Relaxed structures from a DFT study of interstitial H in amorphous In-Ga-Zn oxide (In:Ga:Zn = 3:1:2)

They can include metastable forms and reference structures, such as a clean host or a free molecule. Learned potentials proposed many of the starting structures, and made any amorphous part.

A periodic cell (Ga12HIn36O96Zn24, charge -1), relaxed in r2SCAN:
169
Lattice="12.9333 0 0 0 12.9333 0 0 0 12.9333" pbc="T T T"
O 4.786 8.534 0.028
O 3.994 11.566 0.041
O 7.097 6.84 0.148
O 7.959 4.192 0.21
O 7.091 10.625 0.315
Zn 3.449 2.871 0.404
Ga 1.044 4.985 0.467
O 7.645 0.778 0.63
In 6.073 4.926 0.61
O 10.178 3.039 0.875
O 10.683 12.721 0.872
O 12.198 5.113 1.035
O 4.298 5.735 1.056
In 8.914 11.58 1.073
O 0.452 0.415 1.19
Zn 11.129 6.722 1.242
Ga 12.9 11.598 1.23
H 4.551 2.12 1.34
O 1.768 6.561 1.33
Zn 8.488 7.784 1.254
O 2.035 3.782 1.422
O 12.085 8.445 1.391
In 1.257 8.627 1.429
Zn 5.936 9.275 1.358
O 9.613 9.634 1.628
O 1.653 10.774 1.881
In 3.584 11.712 2.088
O 5.625 12.571 2.117
In 10.732 1.426 2.166
In 8.836 4.27 2.208
O 9.498 6.361 2.253
Ga 7.25 1.002 2.505
O 7.147 8.39 2.625
O 12.439 2.508 2.739
In 3.118 5.285 2.705
Ga 11.109 9.417 2.673
O 8.738 2.163 2.811
O 6.809 4.866 2.797
O 4.755 10.03 2.81
O 12.172 10.873 2.82
O 8.085 12.192 2.943
O 2.995 0.489 3.008
Zn 4.246 1.96 2.978
In 1.06 1.185 3.086
In 12.467 4.47 3.297
O 1.588 8.598 3.519
O 6.081 1.893 3.581
O 12.085 6.548 3.738
In 6.244 11.286 3.724
O 10.367 4.263 3.755
In 6.383 6.742 3.775
O 4.231 6.773 3.77
O 3.998 3.719 3.926
O 10.69 0.376 3.981
Zn 8.457 8.871 4.022
O 1.425 5.215 4.062
In 3.66 8.735 4.249
In 1.011 10.648 4.17
O 10.419 8.875 4.276
In 10.146 6.309 4.377
Zn 9.39 2.518 4.647
In 6.141 3.618 4.75
O 0.538 12.617 4.662
In 9.105 12.192 4.807
O 1.542 2.076 4.873
O 8.268 7.065 4.853
O 3.054 10.628 4.887
In 0.73 7.204 4.955
O 7.768 10.384 5.015
O 8.114 0.909 5.392
In 2.364 3.831 5.423
O 5.522 8.378 5.366
O 5.534 12.18 5.462
O 6.119 5.579 5.613
O 8.174 3.77 5.659
Zn 11.18 9.874 5.746
In 11.8 0.566 5.778
O 0.159 9.617 5.806
Zn 1.808 0.544 5.98
O 2.533 7.572 6.011
O 10.73 2.321 6.081
Ga 4.081 11.369 6.227
In 4.42 6.626 6.258
O 10.542 11.715 6.289
O 10.263 5.9 6.529
O 5.595 2.626 6.58
O 0.558 4.008 6.592
In 8.02 5.711 6.611
In 6.529 0.783 6.675
In 6.789 9.294 6.727
O 3.58 4.787 6.758
O 12.771 6.91 6.914
O 2.878 12.39 7.099
O 2.928 2.208 7.327
O 0.202 0.762 7.419
In 9.21 2.76 7.396
In 11.955 4.901 7.476
O 4.878 10.262 7.535
Zn 10.909 7.471 7.604
O 10.855 9.345 7.612
Zn 0.968 2.531 7.711
O 7.658 7.577 7.652
Zn 0.224 9.859 7.719
Ga 4.419 3.435 7.762
Zn 1.588 7.119 7.795
O 7.724 10.692 8
O 8.07 1.219 8.104
O 4.502 7.486 8.201
In 9.821 11.026 8.21
O 5.333 0.083 8.326
Ga 3.595 0.741 8.31
O 8.41 4.485 8.37
O 10.93 3.374 8.761
O 5.332 4.73 8.806
O 1.618 8.836 8.8
In 3.633 9.264 8.95
O 2.361 5.854 9.052
Zn 0.45 12.756 9.148
O 12.779 10.957 9.227
In 6.065 11.267 9.197
Ga 4.174 6.043 9.306
O 10.006 6.874 9.276
Ga 8.261 7.438 9.377
O 4.207 2.438 9.507
O 12.425 5.697 9.475
O 2.297 0.473 9.621
O 0.946 3.254 9.559
Zn 9.903 4.823 9.604
O 9.964 12.385 9.648
Zn 6.993 4.36 9.713
In 8.318 0.808 10.068
Ga 1.078 5.05 10.073
Zn 12.003 2.514 10.164
Zn 2.42 2.381 10.344
O 5.14 9.719 10.349
O 7.461 6.133 10.464
O 7.797 8.791 10.528
O 2.628 10.781 10.625
O 7.166 2.614 10.657
Zn 11.37 6.796 10.729
O 12.583 0.72 10.815
In 0.772 9.767 10.769
O 7.144 12.109 10.802
Ga 5.369 2.384 10.985
O 4.457 6.729 10.96
O 12.152 8.451 11.112
O 9.761 1.516 11.388
In 6.145 7.846 11.445
Zn 7.985 10.449 11.379
O 4.971 0.672 11.518
O 10.35 5.069 11.492
In 3.065 12.704 11.453
In 10.93 12.608 11.567
O 1.698 5.437 11.761
O 12.661 3.225 11.985
Zn 3.729 9.852 12.015
Zn 8.628 5.923 12.12
O 9.712 10.903 12.053
O 2.377 1.67 12.16
O 4.894 3.659 12.211
O 2.027 8.708 12.399
Zn 0.464 1.521 12.546
O 12.517 10.909 12.486
Zn 8.529 2.364 12.634
In 3.216 6.881 12.609
In 10.954 9.305 12.557
Ga 11.224 3.999 12.72
O 9.927 7.459 12.698
In 6.029 12.46 12.88

A periodic cell (Ga12HIn36O96Zn24, charge -1), relaxed in HSE06:
169
Lattice="12.9333 0 0 0 12.9333 0 0 0 12.9333" pbc="T T T"
O 4.823 8.543 0.018
O 7.104 6.819 0.14
O 4.024 11.578 0.062
O 7.962 4.187 0.221
O 7.105 10.654 0.319
Zn 3.444 2.865 0.389
Ga 1.063 5.011 0.479
O 7.603 0.812 0.638
In 6.082 4.916 0.617
O 10.591 12.787 0.826
O 10.189 3.05 0.884
O 12.215 5.114 1.034
O 4.312 5.739 1.042
In 8.918 11.569 1.078
O 0.419 0.4 1.208
Zn 11.138 6.726 1.243
Ga 0.066 11.558 1.235
H 4.55 2.115 1.335
O 1.795 6.564 1.344
Zn 8.499 7.756 1.257
O 2.052 3.802 1.411
O 12.104 8.437 1.417
Zn 5.95 9.289 1.369
In 1.267 8.61 1.452
O 9.65 9.653 1.627
O 1.709 10.748 1.895
In 3.616 11.711 2.096
O 5.633 12.575 2.142
In 10.73 1.424 2.171
In 8.84 4.262 2.211
O 9.517 6.342 2.256
Ga 7.251 1.008 2.51
O 7.168 8.373 2.621
In 3.143 5.279 2.693
Ga 11.134 9.434 2.682
O 8.747 2.162 2.811
O 12.441 2.492 2.756
O 6.823 4.879 2.791
O 4.781 10.039 2.834
O 12.228 10.865 2.811
O 8.087 12.189 2.935
O 2.981 0.485 2.969
Zn 4.241 1.956 2.986
In 1.049 1.161 3.101
In 12.457 4.451 3.287
O 1.583 8.591 3.544
O 6.085 1.925 3.564
In 6.252 11.31 3.744
O 10.367 4.254 3.755
O 12.09 6.511 3.766
In 6.395 6.74 3.773
O 4.245 6.78 3.751
O 4.003 3.732 3.922
O 10.694 0.353 3.97
O 1.431 5.192 4.037
Zn 8.475 8.866 4.026
In 1.026 10.647 4.192
In 3.672 8.729 4.252
O 10.437 8.904 4.275
In 10.152 6.282 4.378
Zn 9.355 2.497 4.66
O 0.534 12.618 4.668
In 6.136 3.617 4.756
O 8.286 7.049 4.847
In 9.103 12.193 4.793
O 1.59 2.066 4.856
In 0.763 7.139 4.935
O 3.057 10.604 4.9
O 7.76 10.38 5.006
O 8.066 0.875 5.36
In 2.362 3.827 5.406
O 5.524 8.357 5.37
O 5.518 12.187 5.467
O 6.129 5.576 5.602
O 8.165 3.767 5.674
In 11.781 0.543 5.781
O 0.164 9.708 5.85
Zn 11.183 9.877 5.782
Zn 1.792 0.548 5.998
O 2.543 7.54 5.996
O 10.688 2.266 6.086
In 4.425 6.601 6.242
Ga 4.077 11.365 6.233
O 10.512 11.735 6.29
O 10.275 5.895 6.529
O 5.578 2.619 6.571
O 0.54 4.005 6.563
In 8.028 5.715 6.604
In 6.52 0.789 6.675
O 3.579 4.769 6.74
In 6.786 9.285 6.717
O 12.78 6.927 6.893
O 2.868 12.375 7.102
O 2.916 2.194 7.34
O 0.187 0.767 7.414
In 9.219 2.783 7.41
In 11.978 4.932 7.473
O 4.876 10.245 7.519
Zn 10.9 7.487 7.595
O 7.647 7.57 7.647
O 10.692 9.339 7.581
Zn 0.958 2.543 7.703
Zn 0.375 9.946 7.715
Ga 4.403 3.418 7.759
Zn 1.59 7.135 7.791
O 7.68 10.695 7.985
O 8.068 1.242 8.084
O 4.514 7.447 8.177
In 9.761 11.042 8.187
O 5.32 0.072 8.311
Ga 3.58 0.726 8.315
O 8.415 4.503 8.363
O 10.941 3.406 8.74
O 5.302 4.706 8.818
O 1.678 8.852 8.801
In 3.68 9.213 8.929
O 2.356 5.855 9.047
O 12.814 10.946 9.233
In 6.047 11.269 9.189
Zn 0.434 12.765 9.163
Ga 4.165 6.031 9.304
O 10.001 6.894 9.281
Ga 8.253 7.449 9.372
O 4.192 2.424 9.509
O 12.433 5.717 9.462
O 2.296 0.456 9.631
O 0.941 3.266 9.558
Zn 9.918 4.851 9.593
O 9.911 12.368 9.643
Zn 6.988 4.366 9.69
In 8.274 0.815 10.044
Ga 1.077 5.059 10.075
Zn 11.995 2.529 10.164
Zn 2.401 2.359 10.336
O 5.105 9.75 10.329
O 7.465 6.138 10.457
O 7.753 8.799 10.515
O 7.136 2.614 10.618
Zn 11.377 6.824 10.716
O 2.584 10.813 10.717
O 12.533 0.708 10.816
In 0.772 9.787 10.803
O 7.128 12.109 10.783
O 4.442 6.767 10.938
Ga 5.354 2.386 10.982
O 12.177 8.458 11.147
O 9.711 1.529 11.35
Zn 7.99 10.46 11.377
O 4.968 0.68 11.536
O 10.364 5.079 11.493
In 6.153 7.823 11.455
In 3.075 12.709 11.473
In 10.86 12.642 11.561
O 1.688 5.454 11.763
O 12.635 3.203 11.979
Zn 3.733 9.862 12.031
O 9.727 10.892 12.049
Zn 8.635 5.913 12.115
O 2.357 1.653 12.159
O 4.901 3.66 12.214
O 2.05 8.692 12.44
Zn 0.444 1.498 12.542
O 12.54 10.876 12.526
In 3.232 6.889 12.611
In 10.972 9.313 12.58
Zn 8.533 2.356 12.652
Ga 11.229 4.009 12.725
O 9.935 7.475 12.71
In 6.031 12.478 12.896

A periodic cell (Ga12HIn36O96Zn24, charge +1), relaxed in r2SCAN:
169
Lattice="12.9333 0 0 0 12.9333 0 0 0 12.9333" pbc="T T T"
O 4.815 8.478 0.017
O 4.015 11.494 0.005
O 7.139 6.736 0.205
O 8.015 4.12 0.264
O 7.091 10.603 0.337
Ga 1.099 4.945 0.485
O 7.659 0.721 0.637
Zn 3.321 2.54 0.652
In 6.109 4.804 0.742
O 10.31 2.982 0.935
O 10.72 12.641 0.914
O 4.309 5.647 0.985
O 12.245 5.073 1.055
In 8.909 11.56 1.094
Zn 11.172 6.709 1.209
O 0.197 0.596 1.306
O 1.793 6.562 1.302
Zn 8.504 7.758 1.255
Ga 12.688 11.731 1.256
O 12.119 8.446 1.373
In 1.282 8.689 1.381
Zn 5.913 9.271 1.365
O 2.001 3.715 1.522
O 9.619 9.6 1.612
O 1.625 10.978 1.917
In 3.574 11.826 2.004
O 5.58 12.603 2.107
O 3.087 1.01 2.152
In 10.882 1.393 2.214
In 8.906 4.261 2.228
O 9.547 6.368 2.246
Ga 7.25 1.013 2.501
O 7.148 8.399 2.618
In 3.146 5.365 2.672
Ga 11.111 9.373 2.663
O 8.762 2.147 2.809
O 4.722 10.084 2.783
O 12.142 10.853 2.839
O 6.869 4.874 2.85
In 1.222 1.347 3.046
O 8.044 12.189 2.95
O 12.479 2.493 3.221
In 12.454 4.537 3.304
O 1.635 8.655 3.45
Zn 4.143 1.909 3.547
O 6.04 1.964 3.506
O 12.099 6.608 3.735
O 4.257 6.84 3.722
In 6.22 11.292 3.708
O 10.372 4.302 3.788
In 6.397 6.774 3.798
O 4.062 3.882 3.933
O 10.674 0.273 3.953
O 1.439 5.265 4.038
Zn 8.447 8.895 4.006
In 1.012 10.688 4.084
In 3.682 8.797 4.238
O 10.405 8.857 4.269
In 10.154 6.365 4.38
O 0.607 12.743 4.524
Zn 9.374 2.522 4.642
In 6.207 3.67 4.728
O 2.475 1.816 4.821
In 9.067 12.168 4.823
O 8.271 7.093 4.882
In 0.742 7.301 4.922
O 3.051 10.723 4.879
O 7.739 10.392 5.018
In 2.376 3.918 5.344
O 8.107 0.919 5.381
O 5.525 8.395 5.369
O 5.503 12.279 5.411
O 6.128 5.598 5.644
In 11.768 0.559 5.705
O 8.176 3.769 5.687
O 0.184 9.63 5.732
Zn 11.19 9.873 5.706
Zn 1.769 0.277 5.982
O 2.558 7.599 5.971
O 10.721 2.297 6.056
In 4.418 6.627 6.248
Ga 4.141 11.372 6.23
O 10.554 11.697 6.278
O 0.538 3.758 6.399
H 3.204 1.921 6.455
O 5.515 2.6 6.521
O 10.313 5.879 6.525
In 8.052 5.714 6.635
In 6.555 0.802 6.694
In 6.833 9.255 6.732
O 3.558 4.758 6.804
O 12.843 6.829 6.878
O 2.97 12.384 7.174
O 0.259 0.683 7.313
O 3.024 2.143 7.397
In 9.251 2.765 7.408
In 12.045 4.849 7.383
O 4.939 10.266 7.517
Zn 10.959 7.429 7.616
O 10.957 9.314 7.585
Zn 0.93 2.452 7.72
O 7.676 7.55 7.685
Zn 0.194 9.826 7.688
Ga 4.536 3.498 7.811
Zn 1.635 7.125 7.78
O 7.792 10.644 8.007
O 8.05 1.288 8.133
O 4.47 7.496 8.188
In 9.897 10.987 8.222
O 5.425 0.068 8.377
O 8.467 4.48 8.396
Ga 3.697 0.655 8.458
O 11.013 3.359 8.698
O 1.613 8.85 8.748
O 5.412 4.783 8.808
In 3.629 9.303 8.906
O 2.371 5.868 9.067
Zn 0.455 12.732 9.137
O 12.75 10.955 9.197
In 6.14 11.205 9.216
Ga 4.189 6.06 9.302
O 10.04 6.885 9.288
O 12.426 5.663 9.446
Ga 8.287 7.413 9.409
O 0.998 3.237 9.497
O 2.288 0.486 9.627
O 4.211 2.494 9.585
Zn 10.012 4.832 9.569
O 9.964 12.398 9.616
Zn 7.056 4.323 9.746
In 8.302 0.806 10.082
Zn 12.02 2.514 10.144
Ga 1.084 5.041 10.069
O 5.132 9.691 10.326
Zn 2.407 2.37 10.417
O 7.51 6.095 10.497
O 7.773 8.752 10.556
O 2.626 10.749 10.565
O 7.107 2.607 10.71
In 0.774 9.764 10.733
O 12.574 0.708 10.777
Zn 11.382 6.792 10.752
O 7.185 12.076 10.823
O 4.521 6.59 10.996
Ga 5.345 2.305 11.125
O 12.185 8.447 11.115
O 4.946 0.542 11.424
O 9.758 1.483 11.41
Zn 7.989 10.395 11.418
O 10.379 5.02 11.492
In 6.194 7.726 11.5
In 3.027 12.62 11.455
In 10.921 12.571 11.53
O 1.74 5.359 11.762
O 12.695 3.212 11.939
Zn 3.793 9.803 11.953
O 9.716 10.886 12.054
O 2.328 1.556 12.185
Zn 8.665 5.856 12.15
O 2.063 8.718 12.381
Zn 0.409 1.474 12.52
O 12.526 10.956 12.496
In 3.236 6.864 12.593
In 10.974 9.301 12.554
Zn 8.584 2.303 12.71
Ga 11.267 3.97 12.715
O 9.981 7.426 12.663
O 4.977 3.129 12.753
In 6.041 12.422 12.848

A periodic cell (Ga12HIn36O96Zn24, charge +1), relaxed in HSE06:
169
Lattice="12.9333 0 0 0 12.9333 0 0 0 12.9333" pbc="T T T"
O 4.858 8.485 0.011
O 4.047 11.509 0.016
O 7.146 6.705 0.206
O 8.012 4.112 0.276
O 7.112 10.634 0.334
Ga 1.114 4.936 0.484
O 7.597 0.774 0.635
Zn 3.31 2.521 0.632
In 6.115 4.784 0.75
O 10.575 12.765 0.815
O 10.309 2.997 0.942
O 4.329 5.647 0.983
O 12.261 5.076 1.053
In 8.914 11.557 1.089
Zn 11.172 6.709 1.21
O 0.19 0.534 1.31
O 1.818 6.531 1.314
Zn 8.519 7.732 1.258
Ga 12.923 11.642 1.269
O 12.132 8.429 1.408
In 1.285 8.612 1.41
Zn 5.934 9.287 1.375
O 2.028 3.718 1.506
O 9.659 9.632 1.609
O 1.709 10.962 1.957
In 3.622 11.836 2.008
O 5.592 12.612 2.123
O 3.072 0.995 2.175
In 10.867 1.374 2.201
In 8.908 4.249 2.233
O 9.56 6.342 2.251
Ga 7.239 1.025 2.499
O 7.173 8.38 2.611
In 3.167 5.351 2.667
Ga 11.136 9.404 2.669
O 8.762 2.145 2.807
O 4.756 10.096 2.807
O 12.213 10.847 2.821
O 6.875 4.874 2.852
O 8.043 12.191 2.935
In 1.204 1.312 3.057
O 12.485 2.485 3.153
In 12.446 4.519 3.29
O 6.029 1.992 3.492
O 1.638 8.64 3.467
Zn 4.127 1.925 3.552
O 4.276 6.846 3.693
In 6.231 11.319 3.725
O 10.376 4.291 3.787
O 12.104 6.574 3.768
In 6.408 6.769 3.792
O 10.682 0.252 3.94
O 4.056 3.891 3.944
O 1.437 5.241 4.017
Zn 8.459 8.89 4.011
In 1.039 10.671 4.124
In 3.702 8.785 4.234
O 10.418 8.888 4.263
In 10.161 6.337 4.377
O 0.609 12.729 4.536
Zn 9.345 2.499 4.649
In 6.205 3.673 4.731
O 2.442 1.836 4.824
In 9.062 12.175 4.802
O 8.29 7.075 4.871
In 0.764 7.253 4.916
O 3.062 10.684 4.898
O 7.736 10.392 5.011
O 8.06 0.892 5.341
In 2.363 3.924 5.342
O 5.531 8.374 5.374
O 5.494 12.284 5.414
O 6.137 5.599 5.636
In 11.751 0.528 5.708
O 8.171 3.77 5.693
Zn 11.194 9.88 5.722
O 0.185 9.675 5.762
O 2.568 7.563 5.949
Zn 1.75 0.3 6
O 10.685 2.239 6.056
In 4.429 6.616 6.245
Ga 4.14 11.373 6.233
O 10.52 11.706 6.272
H 3.176 1.932 6.447
O 0.53 3.795 6.414
O 5.506 2.604 6.517
O 10.321 5.891 6.528
In 8.059 5.721 6.624
In 6.548 0.817 6.687
In 6.824 9.255 6.727
O 3.56 4.754 6.783
O 12.849 6.858 6.874
O 2.975 12.397 7.159
O 0.235 0.691 7.315
O 3.006 2.147 7.388
In 9.265 2.792 7.413
In 12.061 4.898 7.398
O 4.937 10.261 7.504
Zn 10.936 7.457 7.61
O 10.927 9.341 7.596
Zn 0.899 2.468 7.719
O 7.677 7.553 7.676
Zn 0.217 9.841 7.71
Ga 4.517 3.494 7.803
Zn 1.648 7.141 7.778
O 7.772 10.631 8.004
O 8.057 1.308 8.1
O 4.458 7.482 8.175
In 9.858 11.005 8.208
O 5.419 0.067 8.357
Ga 3.692 0.663 8.45
O 8.47 4.5 8.383
O 11.018 3.392 8.681
O 5.374 4.768 8.822
O 1.647 8.86 8.755
In 3.647 9.291 8.896
O 2.365 5.855 9.058
O 12.77 10.945 9.224
In 6.133 11.217 9.204
Zn 0.436 12.732 9.155
Ga 4.174 6.063 9.303
O 10.032 6.911 9.294
O 12.434 5.678 9.445
Ga 8.273 7.424 9.407
O 0.98 3.237 9.508
O 2.292 0.46 9.625
O 4.186 2.474 9.573
Zn 10.013 4.858 9.566
O 9.918 12.397 9.611
Zn 7.045 4.333 9.716
In 8.262 0.829 10.048
Ga 1.085 5.042 10.07
Zn 11.994 2.522 10.158
O 5.095 9.753 10.302
Zn 2.381 2.337 10.41
O 7.517 6.095 10.492
O 7.726 8.754 10.55
O 2.59 10.75 10.643
O 7.067 2.609 10.656
Zn 11.388 6.816 10.742
O 12.522 0.694 10.785
In 0.767 9.775 10.767
O 7.185 12.085 10.802
O 4.508 6.634 10.981
Ga 5.327 2.307 11.111
O 12.216 8.441 11.168
O 9.717 1.54 11.342
O 4.946 0.545 11.427
Zn 8.004 10.404 11.407
O 10.395 5.032 11.496
In 6.209 7.692 11.523
In 3.047 12.611 11.454
In 10.836 12.627 11.537
O 1.735 5.364 11.762
O 12.678 3.189 11.956
Zn 3.8 9.804 11.975
O 9.746 10.866 12.032
O 2.308 1.518 12.182
Zn 8.671 5.84 12.151
O 2.094 8.69 12.443
Zn 0.385 1.438 12.522
In 3.256 6.858 12.603
In 10.997 9.311 12.584
O 12.579 10.898 12.557
Zn 8.601 2.292 12.728
O 4.959 3.141 12.729
Ga 11.27 3.979 12.725
O 9.978 7.448 12.684
In 6.053 12.437 12.842

A periodic cell (Ga12HIn36O96Zn24, charge +1), relaxed in r2SCAN:
169
Lattice="12.9333 0 0 0 12.9333 0 0 0 12.9333" pbc="T T T"
O 4.812 8.453 0.009
O 7.122 6.737 0.235
O 8.028 4.142 0.275
O 7.107 10.615 0.323
Ga 1.06 4.799 0.451
O 7.658 0.748 0.644
Zn 3.412 2.478 0.579
In 6.119 4.807 0.764
O 10.66 12.701 0.921
O 10.271 2.971 0.963
O 4.27 5.557 0.976
O 12.228 5.054 1.084
In 8.913 11.559 1.084
O 0.28 0.519 1.21
Zn 11.168 6.695 1.217
Ga 12.923 11.638 1.231
O 1.773 6.428 1.31
Zn 8.514 7.752 1.275
Zn 5.946 9.255 1.329
O 12.12 8.425 1.391
In 1.286 8.545 1.384
O 1.97 3.545 1.501
O 9.652 9.62 1.616
O 1.704 10.863 1.865
O 3.201 0.979 2.041
In 3.622 11.792 1.98
O 5.641 12.577 2.117
In 8.91 4.256 2.237
In 10.832 1.359 2.271
O 9.556 6.364 2.28
Ga 7.253 0.994 2.507
O 7.178 8.422 2.63
In 1.308 1.597 2.726
In 3.143 5.306 2.692
Ga 11.139 9.4 2.67
O 4.767 10.056 2.744
O 12.214 10.853 2.803
O 8.796 2.099 2.868
O 6.878 4.865 2.863
O 8.102 12.191 2.974
O 12.446 2.486 3.097
In 12.431 4.511 3.317
Zn 4.184 1.853 3.516
O 1.63 8.565 3.456
O 6.082 1.922 3.576
O 4.272 6.823 3.669
In 6.255 11.252 3.703
O 10.35 4.295 3.82
O 12.113 6.57 3.755
In 6.412 6.786 3.791
O 4.082 3.832 3.926
Zn 8.474 8.905 4.036
O 10.889 0.23 4.119
O 1.46 5.143 4.063
In 1.066 10.593 4.069
H 12.585 12.715 4.076
In 3.71 8.763 4.192
O 10.436 8.915 4.288
O 0.631 12.709 4.264
In 10.164 6.366 4.406
O 2.377 1.811 4.574
Zn 9.325 2.619 4.683
In 6.16 3.692 4.75
O 3.09 10.707 4.749
In 9.107 12.162 4.832
In 0.814 7.132 4.916
O 8.285 7.111 4.888
O 7.756 10.401 5.044
In 2.423 3.756 5.414
O 5.522 8.407 5.361
O 5.497 12.267 5.38
O 8.209 0.923 5.472
O 6.119 5.643 5.623
O 8.12 3.812 5.712
Zn 1.686 0.523 5.843
O 0.184 9.773 5.783
Zn 11.195 9.895 5.77
O 2.565 7.617 5.968
In 11.507 0.677 6.102
O 10.652 2.502 6.146
Ga 4.087 11.383 6.158
In 4.414 6.635 6.273
O 0.5 3.707 6.387
O 10.486 11.722 6.405
O 5.54 2.632 6.538
O 10.293 5.885 6.541
In 8.017 5.769 6.646
In 6.521 0.812 6.651
O 3.538 4.79 6.781
In 6.779 9.29 6.76
O 12.844 6.779 6.857
O 2.788 12.361 6.963
O 0.248 0.724 7.308
O 2.955 2.229 7.389
In 11.983 4.771 7.362
In 9.095 2.825 7.459
O 4.86 10.306 7.487
Zn 11.002 7.414 7.634
O 10.908 9.303 7.616
O 7.656 7.595 7.702
Zn 0.253 9.916 7.698
Zn 1.03 2.507 7.779
Ga 4.45 3.464 7.81
Zn 1.604 7.121 7.794
O 7.715 10.679 8.041
Ga 3.524 0.646 8.177
O 7.968 1.286 8.161
O 4.464 7.517 8.205
O 5.272 0.098 8.276
In 9.82 10.933 8.306
O 8.427 4.561 8.416
O 5.429 4.831 8.678
O 10.938 3.354 8.755
O 1.597 8.849 8.755
In 3.614 9.31 8.913
O 2.37 5.869 9.073
O 12.753 10.971 9.226
In 6.051 11.309 9.207
Zn 0.461 12.744 9.158
Ga 4.196 6.044 9.286
O 10.039 6.896 9.303
O 12.428 5.661 9.421
Ga 8.285 7.424 9.418
O 2.309 0.471 9.557
O 0.938 3.224 9.57
Zn 9.98 4.853 9.598
O 9.979 12.417 9.625
O 4.224 2.709 9.688
Zn 6.986 4.36 9.729
In 8.327 0.83 10.098
Ga 1.081 5.035 10.064
Zn 11.981 2.536 10.185
O 5.12 9.748 10.313
Zn 2.455 2.377 10.356
O 7.506 6.106 10.516
O 7.777 8.746 10.584
O 2.605 10.73 10.592
O 7.15 2.651 10.713
Zn 11.41 6.773 10.739
O 12.556 0.722 10.764
In 0.756 9.754 10.753
O 7.189 12.099 10.8
O 4.536 6.544 10.994
Ga 5.38 2.347 11.117
O 12.179 8.428 11.15
O 4.996 0.57 11.392
O 9.789 1.526 11.409
Zn 7.98 10.415 11.387
In 3.098 12.626 11.372
O 10.398 5.031 11.517
In 6.194 7.706 11.505
In 10.921 12.592 11.573
O 1.741 5.309 11.766
O 12.722 3.229 12.037
Zn 3.78 9.785 11.97
O 9.72 10.888 12.039
O 2.363 1.535 12.124
Zn 8.663 5.863 12.165
O 2.067 8.644 12.39
Zn 0.448 1.443 12.451
O 12.533 10.938 12.489
In 3.225 6.787 12.58
In 10.957 9.296 12.573
Zn 8.582 2.321 12.706
O 9.95 7.431 12.705
O 5.073 3.095 12.795
Ga 11.239 3.952 12.752
In 6.061 12.442 12.833
O 4.056 11.505 12.902
